Relaxed structures: V3Mo2

In V3Mo2, every Mo atom was replaced by Cr, Nb or W. Each began in the structure of V3Mo2, and the atoms and the lattice relaxed within its symmetry.

V3Mo2 (R-3m), relaxed in BEEF-vdW (VASP):
{"group": "R-3m", "cell": {"a": 4.282, "c": 13.566}, "sites": [["Mo", "6c", 0, 0, 0.4016], ["V", "3a", 0, 0, 0], ["V", "6c", 0, 0, 0.2021]]}

V3Cr2 (R-3m), relaxed in PBEsol (VASP):
{"group": "R-3m", "cell": {"a": 4.039, "c": 12.866}, "sites": [["Cr", "6c", 0, 0, 0.4024], ["V", "3a", 0, 0, 0], ["V", "6c", 0, 0, 0.2053]]}

V3Cr2 (R-3m), relaxed in BEEF-vdW (VASP):
{"group": "R-3m", "cell": {"a": 4.093, "c": 13.03}, "sites": [["Cr", "6c", 0, 0, 0.4026], ["V", "3a", 0, 0, 0], ["V", "6c", 0, 0, 0.2055]]}

V3Nb2 (R-3m), relaxed in PBEsol (VASP):
{"group": "R-3m", "cell": {"a": 4.361, "c": 13.511}, "sites": [["Nb", "6c", 0, 0, 0.3994], ["V", "3a", 0, 0, 0], ["V", "6c", 0, 0, 0.1956]]}

V3Nb2 (R-3m), relaxed in BEEF-vdW (VASP):
{"group": "R-3m", "cell": {"a": 4.418, "c": 13.697}, "sites": [["Nb", "6c", 0, 0, 0.3989], ["V", "3a", 0, 0, 0], ["V", "6c", 0, 0, 0.1948]]}

V3W2 (R-3m), relaxed in PBEsol (VASP):
{"group": "R-3m", "cell": {"a": 4.271, "c": 13.308}, "sites": [["V", "3a", 0, 0, 0], ["V", "6c", 0, 0, 0.2004], ["W", "6c", 0, 0, 0.4007]]}

V3W2 (R-3m), relaxed in BEEF-vdW (VASP):
{"group": "R-3m", "cell": {"a": 4.331, "c": 13.409}, "sites": [["V", "3a", 0, 0, 0], ["V", "6c", 0, 0, 0.1999], ["W", "6c", 0, 0, 0.4005]]}

V3Cr2 (R-3m), held on the lattice of V3Mo2, relaxed in r2SCAN (VASP):
{"group": "R-3m", "cell": {"a": 4.246, "c": 13.619}, "sites": [["Cr", "6c", 0, 0, 0.4033], ["V", "3a", 0, 0, 0], ["V", "6c", 0, 0, 0.2077]]}

V3Cr2 (R-3m), held on the lattice of V3Mo2, relaxed in PBEsol (VASP):
{"group": "R-3m", "cell": {"a": 4.23, "c": 13.393}, "sites": [["Cr", "6c", 0, 0, 0.4029], ["V", "3a", 0, 0, 0], ["V", "6c", 0, 0, 0.2063]]}

V3Cr2 (R-3m), held on the lattice of V3Mo2, relaxed in BEEF-vdW (VASP):
{"group": "R-3m", "cell": {"a": 4.282, "c": 13.567}, "sites": [["Cr", "6c", 0, 0, 0.4029], ["V", "3a", 0, 0, 0], ["V", "6c", 0, 0, 0.2066]]}
